Relaxed structures: P63/mmc BN(0001) on F-43m CdTe(100)

15 cells of BN(0001) on 4 of CdTe(100), with [25-70] along [01-1]; the film is strained by +4.3% and +0.4% in the plane and +0.5% along its normal. The learned potential PET-MAD placed the film on the substrate, for up to three pairs of terminations. DFT then relaxed up to 6 Å on each side of the interface, with the rest of the substrate held and the rest of the film rigid, and the same atoms of each slab alone.

The interface (90 B, 28 Cd, 90 N and 28 Te atoms), relaxed in r2SCAN+rVV10:
236
Lattice="0 9.2304 0 -9.2304 0 0 0 0 53.76" pbc="T T F"
Cd -6.926 2.304 6.835
Cd -2.311 6.919 6.835
Te -4.296 2.308 6.867
Te -0.323 2.311 6.871
Te -8.912 6.923 6.867
Te -4.938 6.926 6.871
Cd 0 0.001 8.547
Cd -4.615 4.616 8.547
Cd -4.615 0.003 8.551
Cd 0 4.618 8.551
Te -6.925 0.015 10.197
Te -6.922 4.602 10.197
Te -2.309 4.63 10.197
Te -2.307 9.217 10.197
Cd -6.923 2.308 11.822
Cd -2.308 2.308 11.822
Cd -6.923 6.923 11.822
Cd -2.308 6.923 11.822
Te -4.615 2.308 13.454
Te 0 2.308 13.454
Te -4.615 6.923 13.454
Te 0 6.923 13.454
Cd -4.615 0 15.086
Cd 0 0 15.086
Cd -4.615 4.615 15.086
Cd 0 4.615 15.086
Te -6.923 0 16.718
Te -2.308 0 16.718
Te -6.923 4.615 16.718
Te -2.308 4.615 16.718
Cd -6.923 2.308 18.349
Cd -2.308 2.308 18.349
Cd -6.923 6.923 18.349
Cd -2.308 6.923 18.349
Te -4.615 2.308 19.981
Te 0 2.308 19.981
Te -4.615 6.923 19.981
Te 0 6.923 19.981
Cd -4.615 0 21.613
Cd 0 0 21.613
Cd -4.615 4.615 21.613
Cd 0 4.615 21.613
Te -6.939 4.619 23.241
Te -2.292 4.619 23.24
Te -6.909 9.226 23.244
Te -2.322 9.227 23.248
Cd -6.929 2.309 24.884
Cd -2.306 2.314 24.887
Cd -6.922 6.92 24.899
Cd -2.308 6.918 24.9
Te -0.002 1.957 26.561
Te -4.621 2.664 26.555
Te -4.615 6.603 26.583
Te 0 7.245 26.568
Cd -4.617 0.021 26.763
Cd -9.211 4.6 26.832
N -7.165 0.305 30.188
B -3.273 0.504 30.188
N -4.705 0.917 30.18
B -0.813 1.119 30.197
N -2.245 1.535 30.187
B -7.584 1.735 30.193
N -9.012 2.151 30.221
B -5.119 2.352 30.18
N -6.55 2.764 30.177
B -2.662 2.964 30.188
N -4.089 3.382 30.202
B -0.199 3.575 30.192
N -1.628 3.997 30.18
B -6.962 4.193 30.173
N -8.397 4.611 30.157
B -4.505 4.812 30.195
N -5.936 5.227 30.189
B -2.045 5.43 30.194
N -3.472 5.843 30.204
B -8.813 6.047 30.185
N -1.012 6.459 30.197
B -6.354 6.656 30.196
N -7.782 7.074 30.199
B -3.891 7.27 30.195
N -5.321 7.687 30.208
B -1.426 7.889 30.186
N -2.859 8.304 30.181
B -8.199 8.504 30.192
N -0.398 8.921 30.197
B -5.737 9.116 30.2
B -7.206 0.287 33.472
N -3.315 0.486 33.471
B -4.745 0.902 33.473
N -0.855 1.102 33.474
B -2.283 1.519 33.474
N -7.624 1.716 33.473
B -9.054 2.133 33.472
N -5.161 2.331 33.473
B -6.592 2.747 33.473
N -2.699 2.948 33.473
B -4.13 3.364 33.473
N -0.237 3.564 33.473
B -1.667 3.98 33.474
N -7.006 4.179 33.471
B -8.435 4.595 33.473
N -4.546 4.795 33.471
B -5.976 5.21 33.472
N -2.084 5.41 33.472
B -3.514 5.826 33.472
N -8.851 6.023 33.471
B -1.05 6.441 33.472
N -6.39 6.639 33.471
B -7.819 7.055 33.471
N -3.93 7.255 33.471
B -5.359 7.671 33.472
N -1.468 7.87 33.472
B -2.898 8.286 33.473
N -8.238 8.485 33.473
B -0.438 8.903 33.473
N -5.776 9.101 33.472
N -7.164 0.338 36.727
B -3.273 0.537 36.727
N -4.703 0.953 36.727
B -0.811 1.152 36.727
N -2.241 1.568 36.727
B -7.58 1.768 36.727
N -9.01 2.184 36.727
B -5.119 2.383 36.727
N -6.549 2.799 36.727
B -2.658 2.998 36.727
N -4.087 3.414 36.727
B -0.196 3.614 36.727
N -1.626 4.03 36.727
B -6.965 4.229 36.727
N -8.395 4.645 36.727
B -4.504 4.845 36.727
N -5.934 5.261 36.727
B -2.042 5.46 36.727
N -3.472 5.876 36.727
B -8.811 6.075 36.727
N -1.011 6.491 36.727
B -6.35 6.691 36.727
N -7.78 7.107 36.727
B -3.888 7.306 36.727
N -5.318 7.722 36.727
B -1.427 7.921 36.727
N -2.857 8.337 36.727
B -8.196 8.537 36.727
N -0.395 8.953 36.727
B -5.734 9.152 36.727
B -7.168 0.335 39.978
N -3.277 0.534 39.978
B -4.707 0.95 39.978
N -0.816 1.149 39.978
B -2.246 1.565 39.978
N -7.585 1.764 39.978
B -9.014 2.181 39.978
N -5.123 2.38 39.978
B -6.553 2.796 39.978
N -2.662 2.995 39.978
B -4.092 3.411 39.978
N -0.2 3.61 39.978
B -1.63 4.027 39.978
N -6.969 4.226 39.978
B -8.399 4.642 39.978
N -4.508 4.841 39.978
B -5.938 5.257 39.978
N -2.046 5.456 39.978
B -3.476 5.873 39.978
N -8.815 6.072 39.978
B -1.015 6.488 39.978
N -6.354 6.687 39.978
B -7.784 7.104 39.978
N -3.892 7.303 39.978
B -5.322 7.719 39.978
N -1.431 7.918 39.978
B -2.861 8.334 39.978
N -8.2 8.533 39.978
B -0.399 8.95 39.978
N -5.739 9.149 39.978
N -7.157 0.34 43.371
B -3.265 0.539 43.371
N -4.696 0.955 43.371
B -0.804 1.154 43.371
N -2.235 1.571 43.371
B -7.573 1.77 43.371
N -9.004 2.186 43.371
B -5.112 2.385 43.371
N -6.542 2.802 43.371
B -2.65 3 43.371
N -4.081 3.417 43.371
B -0.189 3.616 43.371
N -1.619 4.032 43.371
B -6.957 4.231 43.371
N -8.388 4.648 43.371
B -4.496 4.846 43.371
N -5.927 5.263 43.371
B -2.035 5.462 43.371
N -3.465 5.878 43.371
B -8.804 6.077 43.371
N -1.004 6.494 43.371
B -6.342 6.693 43.371
N -7.773 7.109 43.371
B -3.881 7.308 43.371
N -5.311 7.724 43.371
B -1.419 7.923 43.371
N -2.85 8.34 43.371
B -8.188 8.539 43.371
N -0.389 8.955 43.371
B -5.727 9.154 43.371
B -7.165 0.327 46.737
N -3.274 0.527 46.739
B -4.704 0.943 46.737
N -0.812 1.142 46.739
B -2.242 1.558 46.737
N -7.581 1.757 46.739
B -9.011 2.173 46.737
N -5.12 2.373 46.739
B -6.55 2.789 46.737
N -2.658 2.988 46.739
B -4.088 3.404 46.737
N -0.197 3.604 46.739
B -1.627 4.019 46.737
N -6.966 4.219 46.739
B -8.396 4.635 46.737
N -4.504 4.834 46.739
B -5.934 5.25 46.737
N -2.043 5.45 46.739
B -3.473 5.866 46.737
N -8.812 6.065 46.739
B -1.012 6.481 46.737
N -6.35 6.68 46.739
B -7.78 7.096 46.737
N -3.889 7.296 46.739
B -5.319 7.712 46.737
N -1.428 7.911 46.739
B -2.858 8.327 46.737
N -8.197 8.526 46.739
B -0.396 8.942 46.737
N -5.735 9.142 46.739

The strained slab of P63/mmc BN(0001) alone (90 B and 90 N atoms), relaxed in r2SCAN+rVV10:
180
Lattice="0 9.2304 0 -9.2304 0 0 0 0 30.24" pbc="T T F"
N -7.183 0.319 6.731
B -3.29 0.518 6.732
N -4.721 0.934 6.731
B -0.829 1.133 6.732
N -2.26 1.549 6.731
B -7.598 1.749 6.732
N -9.029 2.164 6.731
B -5.136 2.364 6.732
N -6.568 2.78 6.731
B -2.675 2.979 6.732
N -4.106 3.396 6.731
B -0.213 3.595 6.732
N -1.645 4.011 6.731
B -6.983 4.21 6.732
N -8.414 4.626 6.731
B -4.521 4.826 6.732
N -5.953 5.241 6.731
B -2.06 5.441 6.732
N -3.491 5.857 6.731
B -8.828 6.056 6.732
N -1.029 6.472 6.731
B -6.367 6.671 6.732
N -7.798 7.088 6.731
B -3.906 7.287 6.732
N -5.337 7.703 6.731
B -1.444 7.902 6.732
N -2.876 8.318 6.731
B -8.213 8.518 6.732
N -0.414 8.934 6.731
B -5.752 9.133 6.732
B -7.21 0.296 10.105
N -3.319 0.495 10.105
B -4.749 0.911 10.105
N -0.858 1.11 10.105
B -2.287 1.527 10.105
N -7.627 1.726 10.105
B -9.056 2.142 10.105
N -5.165 2.341 10.105
B -6.595 2.757 10.105
N -2.704 2.957 10.105
B -4.134 3.373 10.105
N -0.242 3.572 10.105
B -1.672 3.988 10.105
N -7.011 4.187 10.105
B -8.441 4.604 10.105
N -4.55 4.803 10.105
B -5.98 5.219 10.105
N -2.088 5.418 10.105
B -3.518 5.834 10.105
N -8.857 6.033 10.105
B -1.057 6.45 10.105
N -6.396 6.649 10.105
B -7.826 7.065 10.105
N -3.934 7.264 10.105
B -5.364 7.68 10.105
N -1.473 7.879 10.105
B -2.903 8.296 10.105
N -8.242 8.495 10.105
B -0.441 8.911 10.105
N -5.781 9.11 10.105
N -7.202 0.312 13.498
B -3.311 0.511 13.498
N -4.741 0.927 13.498
B -0.849 1.126 13.498
N -2.279 1.542 13.498
B -7.618 1.742 13.498
N -9.048 2.158 13.498
B -5.157 2.357 13.498
N -6.587 2.773 13.498
B -2.696 2.972 13.498
N -4.125 3.388 13.498
B -0.234 3.588 13.498
N -1.664 4.004 13.498
B -7.003 4.203 13.498
N -8.433 4.619 13.498
B -4.542 4.818 13.498
N -5.972 5.234 13.498
B -2.08 5.434 13.498
N -3.51 5.85 13.498
B -8.849 6.049 13.498
N -1.049 6.465 13.498
B -6.388 6.665 13.498
N -7.818 7.081 13.498
B -3.926 7.28 13.498
N -5.356 7.696 13.498
B -1.465 7.895 13.498
N -2.895 8.311 13.498
B -8.234 8.511 13.498
N -0.433 8.927 13.498
B -5.772 9.126 13.498
B -7.206 0.308 16.749
N -3.315 0.507 16.749
B -4.745 0.924 16.749
N -0.854 1.123 16.749
B -2.284 1.539 16.749
N -7.623 1.738 16.749
B -9.053 2.155 16.749
N -5.161 2.353 16.749
B -6.591 2.77 16.749
N -2.7 2.969 16.749
B -4.13 3.385 16.749
N -0.238 3.584 16.749
B -1.668 4.001 16.749
N -7.007 4.2 16.749
B -8.437 4.616 16.749
N -4.546 4.815 16.749
B -5.976 5.231 16.749
N -2.084 5.43 16.749
B -3.514 5.847 16.749
N -8.853 6.046 16.749
B -1.053 6.462 16.749
N -6.392 6.661 16.749
B -7.822 7.077 16.749
N -3.93 7.276 16.749
B -5.36 7.693 16.749
N -1.469 7.892 16.749
B -2.899 8.308 16.749
N -8.238 8.507 16.749
B -0.437 8.924 16.749
N -5.777 9.123 16.749
N -7.196 0.314 20.141
B -3.303 0.513 20.142
N -4.734 0.929 20.141
B -0.842 1.128 20.142
N -2.273 1.545 20.141
B -7.611 1.744 20.142
N -9.042 2.16 20.141
B -5.149 2.359 20.142
N -6.58 2.775 20.141
B -2.688 2.974 20.142
N -4.119 3.391 20.141
B -0.227 3.59 20.142
N -1.657 4.006 20.141
B -6.995 4.205 20.142
N -8.426 4.622 20.141
B -4.534 4.82 20.142
N -5.965 5.237 20.141
B -2.073 5.436 20.142
N -3.503 5.852 20.141
B -8.842 6.051 20.142
N -1.042 6.468 20.141
B -6.38 6.667 20.142
N -7.811 7.083 20.141
B -3.919 7.282 20.142
N -5.349 7.698 20.141
B -1.457 7.897 20.142
N -2.888 8.314 20.141
B -8.226 8.513 20.142
N -0.427 8.929 20.141
B -5.765 9.128 20.142
B -7.203 0.301 23.507
N -3.312 0.5 23.509
B -4.742 0.917 23.507
N -0.85 1.116 23.509
B -2.28 1.532 23.507
N -7.619 1.731 23.509
B -9.049 2.147 23.507
N -5.158 2.347 23.509
B -6.588 2.763 23.507
N -2.696 2.962 23.509
B -4.126 3.378 23.507
N -0.235 3.577 23.509
B -1.665 3.993 23.507
N -7.004 4.193 23.509
B -8.434 4.609 23.507
N -4.542 4.808 23.509
B -5.972 5.224 23.507
N -2.081 5.424 23.509
B -3.511 5.839 23.507
N -8.85 6.039 23.509
B -1.05 6.455 23.507
N -6.388 6.654 23.509
B -7.819 7.07 23.507
N -3.927 7.27 23.509
B -5.357 7.686 23.507
N -1.466 7.885 23.509
B -2.896 8.301 23.507
N -8.235 8.5 23.509
B -0.434 8.916 23.507
N -5.773 9.116 23.509

The interface (90 B, 28 Cd, 90 N and 28 Te atoms), relaxed in r2SCAN+rVV10:
236
Lattice="0 9.2304 0 -9.2304 0 0 0 0 57.6" pbc="T T F"
Te -0.024 2.299 6.951
Te -4.64 6.915 6.951
Cd -9.229 0.595 9.022
Cd -9.217 4.02 9.012
Cd -4.614 5.21 9.022
Cd -4.602 8.635 9.012
Te -6.919 0.006 10.536
Te -2.306 0.007 10.547
Te -6.921 4.622 10.547
Te -2.304 4.622 10.536
Cd -6.899 2.311 12.191
Cd -2.329 2.32 12.193
Cd -6.945 6.935 12.193
Cd -2.283 6.926 12.191
Te -4.615 2.308 13.813
Te 0 2.308 13.813
Te -4.615 6.923 13.813
Te 0 6.923 13.813
Cd -4.615 0 15.445
Cd 0 0 15.445
Cd -4.615 4.615 15.445
Cd 0 4.615 15.445
Te -6.923 0 17.077
Te -2.308 0 17.077
Te -6.923 4.615 17.077
Te -2.308 4.615 17.077
Cd -6.923 2.308 18.709
Cd -2.308 2.308 18.709
Cd -6.923 6.923 18.709
Cd -2.308 6.923 18.709
Te -4.615 2.308 20.34
Te 0 2.308 20.34
Te -4.615 6.923 20.34
Te 0 6.923 20.34
Cd -4.615 0 21.972
Cd 0 0 21.972
Cd -4.615 4.615 21.972
Cd 0 4.615 21.972
Te -6.923 0 23.604
Te -2.308 0 23.604
Te -6.923 4.615 23.604
Te -2.308 4.615 23.604
Cd -6.932 2.328 25.23
Cd -2.317 2.289 25.234
Cd -6.934 6.903 25.235
Cd -2.318 6.944 25.238
Te -4.628 2.309 26.874
Te -0.007 2.303 26.873
Te -4.629 6.927 26.888
Te -0.009 6.914 26.888
Cd -5.249 0.008 28.414
Cd -4.045 4.615 28.42
Cd -0.604 4.602 28.421
Cd -8.629 9.226 28.411
Te -6.941 0.064 30.485
Te -2.325 4.547 30.474
N -6.699 0.29 33.941
B -2.805 0.489 33.908
N -4.235 0.905 33.908
B -0.344 1.105 33.91
N -1.774 1.52 33.907
B -7.112 1.721 33.921
N -8.542 2.135 33.916
B -4.65 2.337 33.911
N -6.081 2.752 33.91
B -2.19 2.949 33.917
N -3.618 3.368 33.915
B -8.959 3.566 33.917
N -1.16 3.981 33.924
B -6.497 4.182 33.911
N -7.928 4.598 33.907
B -4.037 4.798 33.921
N -5.467 5.215 33.909
B -1.577 5.411 33.923
N -3.007 5.83 33.931
B -8.346 6.028 33.913
N -0.546 6.443 33.911
B -5.886 6.645 33.915
N -7.315 7.059 33.92
B -3.422 7.258 33.917
N -4.851 7.674 33.917
B -0.963 7.872 33.91
N -2.392 8.289 33.905
B -7.731 8.488 33.928
N -9.162 8.903 33.91
B -5.268 9.104 33.925
B -6.732 0.269 37.199
N -2.837 0.469 37.197
B -4.268 0.883 37.198
N -0.377 1.082 37.198
B -1.806 1.501 37.2
N -7.15 1.699 37.199
B -8.579 2.115 37.199
N -4.684 2.313 37.199
B -6.115 2.728 37.2
N -2.223 2.931 37.199
B -3.654 3.346 37.199
N -8.993 3.545 37.2
B -1.192 3.962 37.198
N -6.532 4.159 37.198
B -7.962 4.576 37.199
N -4.071 4.776 37.199
B -5.501 5.192 37.199
N -1.608 5.391 37.2
B -3.038 5.807 37.199
N -8.379 6.006 37.2
B -0.577 6.423 37.199
N -5.915 6.623 37.199
B -7.346 7.037 37.2
N -3.455 7.237 37.199
B -4.884 7.655 37.2
N -0.992 7.852 37.199
B -2.422 8.268 37.2
N -7.763 8.467 37.2
B -9.192 8.884 37.198
N -5.302 9.084 37.2
N -6.688 0.309 40.455
B -2.797 0.508 40.455
N -4.226 0.924 40.455
B -0.335 1.123 40.455
N -1.765 1.54 40.455
B -7.104 1.739 40.455
N -8.534 2.155 40.455
B -4.643 2.354 40.455
N -6.072 2.77 40.455
B -2.181 2.97 40.455
N -3.611 3.386 40.455
B -8.95 3.585 40.455
N -1.15 4.001 40.455
B -6.489 4.2 40.455
N -7.919 4.616 40.455
B -4.027 4.816 40.455
N -5.457 5.232 40.455
B -1.566 5.431 40.455
N -2.996 5.847 40.455
B -8.335 6.046 40.455
N -0.534 6.463 40.455
B -5.873 6.662 40.455
N -7.303 7.078 40.455
B -3.412 7.277 40.455
N -4.842 7.693 40.455
B -0.95 7.893 40.455
N -2.38 8.309 40.455
B -7.719 8.508 40.455
N -9.149 8.924 40.455
B -5.258 9.123 40.455
B -6.692 0.306 43.706
N -2.801 0.505 43.707
B -4.231 0.921 43.706
N -0.339 1.12 43.707
B -1.769 1.537 43.706
N -7.108 1.736 43.707
B -8.538 2.152 43.706
N -4.647 2.351 43.707
B -6.077 2.767 43.706
N -2.185 2.966 43.707
B -3.615 3.383 43.706
N -8.954 3.582 43.707
B -1.154 3.998 43.706
N -6.493 4.197 43.707
B -7.923 4.613 43.706
N -4.032 4.812 43.707
B -5.461 5.229 43.706
N -1.57 5.428 43.707
B -3 5.844 43.706
N -8.339 6.043 43.707
B -0.538 6.459 43.706
N -5.878 6.658 43.707
B -7.307 7.075 43.706
N -3.416 7.274 43.707
B -4.846 7.69 43.706
N -0.955 7.889 43.707
B -2.385 8.306 43.706
N -7.724 8.505 43.707
B -9.153 8.921 43.706
N -5.262 9.12 43.707
N -6.681 0.311 47.099
B -2.789 0.51 47.099
N -4.22 0.927 47.099
B -0.328 1.126 47.099
N -1.758 1.542 47.099
B -7.097 1.741 47.099
N -8.527 2.157 47.099
B -4.635 2.356 47.099
N -6.066 2.773 47.099
B -2.174 2.972 47.099
N -3.604 3.388 47.099
B -8.943 3.587 47.099
N -1.143 4.003 47.099
B -6.481 4.202 47.099
N -7.912 4.619 47.099
B -4.02 4.818 47.099
N -5.45 5.234 47.099
B -1.558 5.433 47.099
N -2.989 5.85 47.099
B -8.327 6.048 47.099
N -0.527 6.465 47.099
B -5.866 6.664 47.099
N -7.296 7.08 47.099
B -3.404 7.279 47.099
N -4.835 7.696 47.099
B -0.943 7.895 47.099
N -2.374 8.311 47.099
B -7.712 8.51 47.099
N -9.143 8.926 47.099
B -5.25 9.125 47.099
B -6.689 0.298 50.465
N -2.797 0.498 50.467
B -4.227 0.914 50.465
N -0.336 1.113 50.467
B -1.766 1.529 50.465
N -7.105 1.729 50.467
B -8.535 2.144 50.465
N -4.643 2.344 50.467
B -6.073 2.76 50.465
N -2.182 2.959 50.467
B -3.612 3.375 50.465
N -8.951 3.575 50.467
B -1.151 3.991 50.465
N -6.489 4.19 50.467
B -7.92 4.606 50.465
N -4.028 4.805 50.467
B -5.458 5.221 50.465
N -1.567 5.421 50.467
B -2.997 5.837 50.465
N -8.336 6.036 50.467
B -0.535 6.452 50.465
N -5.874 6.652 50.467
B -7.304 7.067 50.465
N -3.413 7.267 50.467
B -4.843 7.683 50.465
N -0.951 7.882 50.467
B -2.381 8.298 50.465
N -7.72 8.498 50.467
B -9.15 8.914 50.465
N -5.259 9.113 50.467
